Relaxed surfaces of Co2B (I4/mcm)

Miller indices refer to the conventional cell with roughly a = 5.0 Å, c = 4.2 Å. A slab's termination, or an adsorbate's site, needn't be the most stable one. Unless it was free, the lattice is the bulk crystal's, which may come from another functional.

A (211) slab (12 B and 24 Co atoms, net moment 34.1 μB), relaxed in r2SCAN:
36
Lattice="4.0795 0 0 -0.7425 6.4659 0 0 0 24.7727" pbc="T T F"
B 1.731 4.138 7.168
Co 0.472 0.731 7.334
Co -0.331 4.548 7.442
Co 2.675 2.312 7.549
B 0.663 2.799 7.669
Co 1.744 6.081 7.779
B 3.423 1.019 9.03
Co 1.601 4.088 9.176
Co 1.431 1.441 9.415
Co -0.357 5.709 9.46
Co 3.617 3.041 9.755
B 1.688 6.068 9.912
B 0.542 4.499 10.958
Co 3.447 1.026 11.087
Co 1.479 2.673 11.423
Co 2.596 4.812 11.4
Co 0.631 6.459 11.725
B 3.521 2.983 11.883
B 2.413 1.442 12.889
Co 0.482 4.432 13.048
Co 0.375 1.753 13.35
Co 2.596 6.079 13.373
Co 2.487 3.4 13.686
B 0.57 6.392 13.815
B 3.504 4.823 14.86
Co 2.317 1.384 15.017
Co 1.469 5.182 15.313
Co 0.424 2.984 15.358
Co 0.254 0.337 15.597
B 2.511 3.407 15.742
Co 3.448 4.811 16.994
B 1.192 1.626 17.104
Co 3.259 2.113 17.224
Co 1.443 6.343 17.331
Co 1.382 3.694 17.439
B 0.124 0.288 17.604

A (101) slab (8 B and 16 Co atoms, net moment 22.5 μB), relaxed in r2SCAN:
24
Lattice="4.0795 0 0 -1.1123 3.9249 0 0 0 25.8152" pbc="T T F"
Co 2.661 2.15 7.07
B 0.648 2.596 7.374
Co 0.667 0.527 7.507
Co 1.611 3.921 8.602
B 1.667 1.815 8.851
Co -0.355 2.333 9.171
Co 0.749 0.478 10.233
B 2.793 0.975 10.495
Co 1.749 2.806 10.75
Co -0.255 2.241 11.843
B 3.893 0.136 12.1
Co 1.856 0.643 12.363
Co 1.851 2.723 13.452
B -0.186 3.229 13.716
Co -0.117 1.125 13.972
Co 1.957 0.559 15.066
B 0.914 2.391 15.32
Co 2.957 2.888 15.582
Co -0.018 1.033 16.645
B 2.039 1.551 16.964
Co 0.983 3.37 17.213
Co 3.039 2.839 18.308
B 3.058 0.77 18.441
Co 1.046 1.216 18.745

A (112) slab (12 B and 24 Co atoms, net moment 33.4 μB), relaxed in r2SCAN:
36
Lattice="4.0795 0 0 0 6.9583 0 0 0 24.3308" pbc="T T F"
Co 0.703 1.74 7.169
B 1.765 0.062 7.735
B 1.765 3.417 7.735
Co 3.78 4.009 7.665
Co 3.78 6.428 7.665
Co 2.777 1.74 8.237
Co 1.719 5.219 8.671
B 2.754 3.489 9.386
B 2.754 6.949 9.386
Co 0.726 0.564 9.496
Co 0.726 2.916 9.496
Co 3.81 5.219 10.017
Co 2.856 1.74 10.659
Co 1.885 4.05 11.238
Co 1.885 6.388 11.238
B 3.915 0.001 11.302
B 3.915 3.478 11.302
Co 0.854 1.74 11.89
Co 3.965 5.219 12.441
B 0.904 3.48 13.029
B 0.904 6.957 13.029
Co 2.934 0.571 13.093
Co 2.934 2.908 13.093
Co 1.963 5.219 13.672
Co 1.009 1.74 14.313
Co 0.014 4.043 14.835
Co 0.014 6.395 14.835
B 2.065 0.01 14.944
B 2.065 3.47 14.944
Co 3.1 1.74 15.66
Co 2.042 5.219 16.094
B 3.055 3.541 16.596
B 3.055 6.896 16.596
Co 1.039 0.53 16.666
Co 1.039 2.949 16.666
Co 0.036 5.219 17.162

A (332) slab (22 B and 44 Co atoms, net moment 61.5 μB), relaxed in r2SCAN:
66
Lattice="6.9583 0 0 0 7.2762 0 0 0 24.2326" pbc="T T F"
Co 1.74 1.937 7.088
Co 1.74 6.746 7.07
B 0.092 0.675 7.156
B 3.387 0.675 7.156
Co 0.575 4.364 7.2
Co 2.904 4.364 7.2
B 3.585 6.271 7.762
B 6.853 6.271 7.762
Co 5.219 0.162 7.951
Co 4.054 2.438 7.98
Co 6.384 2.438 7.98
Co 5.219 4.937 8.041
Co 0.578 0.619 9.134
Co 2.901 0.619 9.134
Co 1.74 3.038 9.079
B 3.515 4.162 9.124
B 6.922 4.162 9.124
Co 1.74 5.472 9.054
B 3.503 2.422 10.047
B 6.934 2.422 10.047
Co 4.045 6.01 10.011
Co 6.393 6.01 10.011
Co 5.219 1.166 10.072
Co 5.219 3.598 10.098
B 3.493 0.489 11.13
B 6.944 0.489 11.13
Co 1.74 1.719 11.098
Co 0.567 4.169 11.102
Co 2.912 4.169 11.102
Co 1.74 6.587 11.119
Co 4.039 2.288 12.116
Co 6.398 2.288 12.116
Co 5.219 4.726 12.137
B 3.497 5.926 12.116
B 6.941 5.926 12.116
Co 5.219 7.126 12.096
Co 0.567 0.407 13.131
Co 2.912 0.407 13.131
Co 1.74 2.857 13.134
B 3.493 4.087 13.103
B 6.944 4.087 13.103
Co 1.74 5.266 13.114
Co 5.219 0.978 14.135
B 3.503 2.154 14.185
B 6.934 2.154 14.185
Co 5.219 3.41 14.16
Co 4.045 5.842 14.221
Co 6.393 5.842 14.221
B 3.515 0.414 15.109
B 6.922 0.414 15.109
Co 0.578 3.957 15.099
Co 2.901 3.957 15.099
Co 1.74 1.538 15.154
Co 1.74 6.38 15.179
Co 5.219 6.915 16.191
Co 4.054 2.138 16.252
Co 6.384 2.138 16.252
Co 5.219 4.414 16.281
B 3.585 5.581 16.47
B 6.853 5.581 16.47
Co 0.575 0.212 17.032
Co 2.904 0.212 17.032
Co 1.74 2.64 17.144
B 0.092 3.901 17.077
B 3.387 3.901 17.077
Co 1.74 5.106 17.163

A (001) slab (20 B and 40 Co atoms, net moment 56.4 μB), relaxed in r2SCAN:
60
Lattice="6.9583 0 0 0 6.9583 0 0 0 24.6709" pbc="T T F"
B 0 0 7.342
B 3.479 0 7.342
Co 1.74 0.532 8.022
Co 5.219 6.427 8.022
Co 4.024 1.762 8.089
Co 6.414 1.762 8.089
Co 1.74 2.945 8.085
Co 5.219 4.013 8.085
Co 0.544 5.197 8.089
Co 2.935 5.197 8.089
B 0 3.479 9.118
B 3.479 3.479 9.118
B 0 0 9.169
B 3.479 0 9.169
Co 5.219 0.566 10.195
Co 0.567 1.744 10.206
Co 2.912 1.744 10.206
Co 5.219 2.912 10.206
Co 1.74 4.046 10.206
Co 4.046 5.214 10.206
Co 6.391 5.214 10.206
Co 1.74 6.393 10.195
B 0 0 11.259
B 3.479 0 11.259
B 0 3.479 11.263
B 3.479 3.479 11.263
Co 1.74 0.564 12.332
Co 4.042 1.74 12.335
Co 6.395 1.74 12.335
Co 1.74 2.915 12.339
Co 5.219 4.043 12.339
Co 0.563 5.219 12.335
Co 2.916 5.219 12.335
Co 5.219 6.395 12.332
B 0 0 13.408
B 3.479 0 13.408
B 0 3.479 13.411
B 3.479 3.479 13.411
Co 5.219 0.567 14.465
Co 0.567 1.735 14.465
Co 2.912 1.735 14.465
Co 5.219 2.913 14.476
Co 1.74 4.045 14.476
Co 4.046 5.223 14.465
Co 6.391 5.223 14.465
Co 1.74 6.391 14.465
B 0 3.479 15.502
B 3.479 3.479 15.502
B 0 0 15.552
B 3.479 0 15.552
Co 1.74 0.534 16.585
Co 4.024 1.717 16.582
Co 6.414 1.717 16.582
Co 1.74 2.947 16.649
Co 5.219 4.011 16.649
Co 0.544 5.241 16.582
Co 2.935 5.241 16.582
Co 5.219 6.424 16.585
B 0 3.479 17.329
B 3.479 3.479 17.329

A (312) slab (18 B and 36 Co atoms, net moment 51.2 μB), relaxed in r2SCAN:
54
Lattice="4.0795 0 0 0.3698 10.061 0 0 0 25.328" pbc="T T F"
B 2.789 8.02 7.19
Co 0.727 8.456 7.441
Co 2.492 0.038 7.483
Co 3.741 6.304 7.908
Co 1.573 4.749 8.002
B 1.74 6.822 7.953
B 3.499 1.701 8.342
Co 1.506 2.213 8.586
Co 3.575 3.752 8.634
Co 0.411 0.069 9.078
Co 2.706 8.423 9.164
B 2.446 0.5 9.478
B 0.446 5.381 9.617
Co 2.531 5.87 9.921
Co 0.637 7.51 9.933
Co 3.471 2.087 10.37
Co 1.487 3.742 10.39
B 3.527 4.167 10.752
B 1.648 9.187 10.803
Co 1.386 1.197 11.191
Co 3.715 9.584 11.17
Co 0.476 5.791 11.629
Co 2.589 7.486 11.628
B 0.547 7.871 12.022
B 2.41 2.831 12.054
Co 0.365 3.237 12.448
Co 2.483 4.913 12.461
Co 3.345 1.139 12.88
Co 1.596 9.524 12.867
B 1.3 1.545 13.274
B 3.532 6.566 13.306
Co 1.49 6.952 13.7
Co 3.603 8.646 13.699
Co 2.324 3.179 14.137
Co 0.364 4.853 14.159
B 2.432 5.25 14.525
B 0.183 0.209 14.576
Co 2.223 0.635 14.938
Co 0.238 2.29 14.958
Co 3.443 6.927 15.395
Co 1.549 8.567 15.407
B 3.634 9.056 15.711
B 1.264 3.876 15.85
Co 1.373 6.015 16.164
Co 3.298 4.307 16.25
Co 0.135 0.624 16.694
Co 2.204 2.163 16.742
B 0.21 2.675 16.986
Co 2.506 9.688 17.326
B 2.339 7.616 17.375
Co 0.338 8.133 17.42
Co 1.218 4.339 17.845
Co 3.353 5.981 17.887
B 1.291 6.417 18.138

A (111) slab (32 B and 64 Co atoms, net moment 89.7 μB), relaxed in r2SCAN:
96
Lattice="6.5084 0 0 0.9308 11.7613 0 0 0 24.799" pbc="T T F"
Co 6.71 8.79 7.148
Co 1.479 10.749 7.161
Co 5.401 11.014 7.5
Co 1.526 5.175 7.626
B 3.484 10.289 7.748
B 4.321 1.268 7.83
B 1.409 7.201 7.788
Co 2.394 0.544 7.92
B 6.186 4.427 7.857
Co 6.001 6.476 7.893
Co 6.303 0.836 8.341
Co 3.439 6.632 8.337
Co 4.717 8.682 8.331
Co 1.09 2.823 8.384
Co 5.029 3.004 8.694
Co 2.219 8.881 8.662
B 3.122 2.24 8.787
B 4.827 5.083 8.87
B 6.678 8.072 9.062
B 2.106 11.072 9.068
Co 2.956 4.267 9.234
Co 6.679 10.193 9.251
Co 4.355 0.686 9.778
Co 6.789 4.607 9.788
Co 1.539 6.6 9.759
Co 4.024 10.481 9.751
Co 1.714 1.039 10.135
Co 5.386 6.834 10.153
B 5.352 8.926 10.341
B 6.314 0.161 10.354
B 1.567 3.139 10.432
B 3.466 6.019 10.356
Co 6.176 2.255 10.617
Co 3.402 8.141 10.604
Co 3.533 2.547 11.005
Co 4.784 4.521 11.013
Co 0.753 8.438 11.036
Co 2.002 10.409 11.034
Co 2.177 4.813 11.506
Co 5.888 10.68 11.491
B 4.866 1.046 11.772
B 6.744 3.97 11.756
B 2.075 6.914 11.758
B 3.929 9.866 11.759
Co 2.951 0.194 11.966
Co 6.669 6.069 11.959
Co 0.311 0.482 12.404
Co 1.563 2.461 12.412
Co 4.018 6.359 12.387
Co 5.27 8.338 12.395
Co 5.421 2.751 12.84
Co 2.63 8.626 12.833
B 3.506 1.905 13.041
B 5.346 4.85 13.043
B 0.716 7.774 13.027
B 2.584 10.715 13.04
Co 3.404 4.007 13.293
Co 7.133 9.902 13.308
Co 4.828 0.381 13.763
Co 0.798 4.299 13.786
Co 2.048 6.273 13.794
Co 4.51 10.172 13.765
Co 2.179 0.678 14.195
Co 5.913 6.565 14.182
B 2.116 2.801 14.443
B 4.014 5.681 14.367
B 5.776 8.659 14.445
B 1.16 11.655 14.458
Co 0.196 1.986 14.646
Co 3.867 7.781 14.664
Co 4.042 2.22 15.04
Co 5.301 4.213 15.011
Co 1.226 8.134 15.021
Co 2.488 10.1 15.048
Co 6.342 10.388 15.548
Co 2.626 4.553 15.565
B 5.412 0.748 15.737
B 4.406 9.509 15.731
B 0.754 3.737 15.929
B 2.459 6.58 16.012
Co 0.552 5.816 16.105
Co 4.293 11.7 16.137
Co 4.492 5.997 16.415
Co 0.864 0.138 16.468
Co 2.142 2.188 16.462
Co 5.787 7.984 16.458
Co 6.089 2.344 16.906
B 5.904 4.393 16.942
Co 3.187 8.276 16.879
B 4.173 1.619 17.011
B 1.26 7.552 16.969
B 3.028 10.292 17.051
Co 4.056 3.645 17.173
Co 1.111 9.567 17.299
Co 5.033 9.832 17.638
Co 5.38 0.03 17.651

A (321) slab (16 B and 32 Co atoms, net moment 45 μB), relaxed in r2SCAN with the first 18 atoms held:
48
Lattice="4.0795 0 0 1.4821 9.727 0 0 0 24.3113" pbc="T T F"
B 3.893 8.427 10.259
Co 1.594 3.288 10.364
Co 3.598 2.142 10.803
B 2.781 6.73 10.909
Co 3.708 4.832 11.031
Co 4.821 6.932 11.436
B 1.668 5.034 11.559
Co 4.931 9.622 11.664
Co 2.856 8.476 12.103
B 0.556 3.337 12.208
Co 1.484 1.439 12.331
Co 2.596 3.539 12.735
B 3.523 1.641 12.858
Co 2.706 6.229 12.964
Co 4.71 5.083 13.403
B 3.893 9.671 13.508
Co 4.821 7.773 13.631
Co 0.371 0.146 14.035
B 4.136 7.15 7.143
Co 1.095 5.368 7.32
B 3.111 5.763 7.391
Co 2.062 7.55 7.477
Co 0.496 0.356 7.907
Co 4.025 8.932 8.142
B 1.482 3.664 8.365
Co 2.559 1.823 8.478
Co 3.513 4.086 8.611
B 0.502 2.26 8.82
Co 3.869 6.693 9.12
Co 1.777 5.545 9.551
B 3.457 0.34 9.659
Co 1.867 8.203 9.716
Co 1.438 0.61 10.152
B 2.788 7.971 14.16
Co 0.469 2.843 14.284
Co 2.487 1.695 14.661
B 1.679 6.277 14.782
Co 2.669 4.364 14.917
B 4.745 4.688 15.375
Co 3.724 6.593 15.535
Co 3.812 9.181 15.597
Co 1.736 8.033 15.957
Co 0.337 0.885 16.257
B 3.419 2.628 16.435
B 2.349 1.236 16.607
Co 1.409 3.091 16.571
Co 1.64 5.749 16.804
Co 3.638 4.582 17.058

A (321) slab (32 B and 64 Co atoms, net moment 89.8 μB), relaxed in r2SCAN:
96
Lattice="4.0795 0 0 -1.1152 19.454 0 0 0 24.8557" pbc="T T F"
Co 0.444 0.405 7.239
Co 1.339 18.691 7.486
Co 2.653 1.89 7.737
B 1.699 3.741 7.71
B -0.609 13.47 7.702
B 0.634 2.353 7.861
Co 0.413 11.688 7.881
B 2.436 12.091 7.932
Co 1.396 13.863 8.017
Co 3.709 4.095 8.065
Co 1.332 16.402 8.319
Co -0.352 6.67 8.487
Co 1.673 5.512 8.71
Co -0.708 15.253 8.692
Co -0.706 17.834 8.737
B 3.428 0.284 8.928
B 0.742 9.992 8.91
Co 1.781 8.148 9.024
Co 2.77 10.419 9.143
B -0.268 8.601 9.328
Co 1.415 0.609 9.386
B 1.331 18.147 9.51
Co 1.554 3.268 9.668
Co 3.176 13.032 9.682
Co 3.576 2.128 10.032
Co 1.074 11.88 10.125
B 0.268 16.464 10.134
B 2.62 6.628 10.221
Co 3.656 4.785 10.284
Co 1.215 14.557 10.25
Co 0.614 6.933 10.69
Co 2.313 16.687 10.67
B 1.618 5.044 10.802
B -0.814 14.817 10.767
Co 0.8 9.605 10.903
Co 2.337 19.339 10.905
Co 2.804 8.46 11.309
Co 0.294 18.2 11.311
B 0.496 3.295 11.507
Co 2.961 11.16 11.543
B 2.108 13.077 11.495
Co 1.456 1.423 11.56
Co 2.547 3.52 12.006
Co 0.077 13.265 11.987
B 3.502 1.623 12.108
B 0.929 11.326 12.12
Co 2.63 6.209 12.237
Co 0.185 15.973 12.2
Co 2.189 14.829 12.618
Co 0.555 5.066 12.656
B -0.189 9.713 12.735
B 1.317 19.415 12.748
Co 2.272 17.518 12.849
Co 0.663 7.774 12.869
Co 0.398 0.162 13.296
Co 1.858 9.879 13.313
B 0.243 17.744 13.349
B 2.711 7.962 13.361
Co 0.446 2.839 13.545
Co 2.015 12.579 13.546
Co 2.482 1.699 13.95
Co -0.061 11.434 13.952
B 1.554 6.222 14.089
B -0.878 15.995 14.054
Co 2.507 4.352 14.185
Co 0.125 14.106 14.166
Co 3.604 6.481 14.606
B 2.199 14.411 14.635
Co 1.163 16.253 14.572
B 0.472 4.575 14.722
Co -0.335 9.159 14.731
Co 1.243 18.911 14.824
Co 1.643 8.007 15.173
Co -0.815 17.771 15.187
B 3.488 2.892 15.346
Co 0.44 0.976 15.47
B 1.008 12.438 15.528
Co 2.049 10.62 15.713
Co 3.038 12.891 15.832
B 2.506 1.301 15.927
B -0.002 11.047 15.946
Co 1.445 3.205 16.118
Co 3.146 15.527 16.146
Co 1.448 5.786 16.164
Co 1.092 14.369 16.369
Co 3.487 4.637 16.537
Co 3.423 7.176 16.839
Co 1.11 16.944 16.791
B 2.383 8.948 16.924
Co 0.327 9.351 16.974
B 0.106 18.685 16.995
B -0.96 17.298 17.146
Co 2.166 19.149 17.119
B 1.349 7.569 17.153
Co 3.48 2.348 17.369
Co 1.411 1.179 17.616
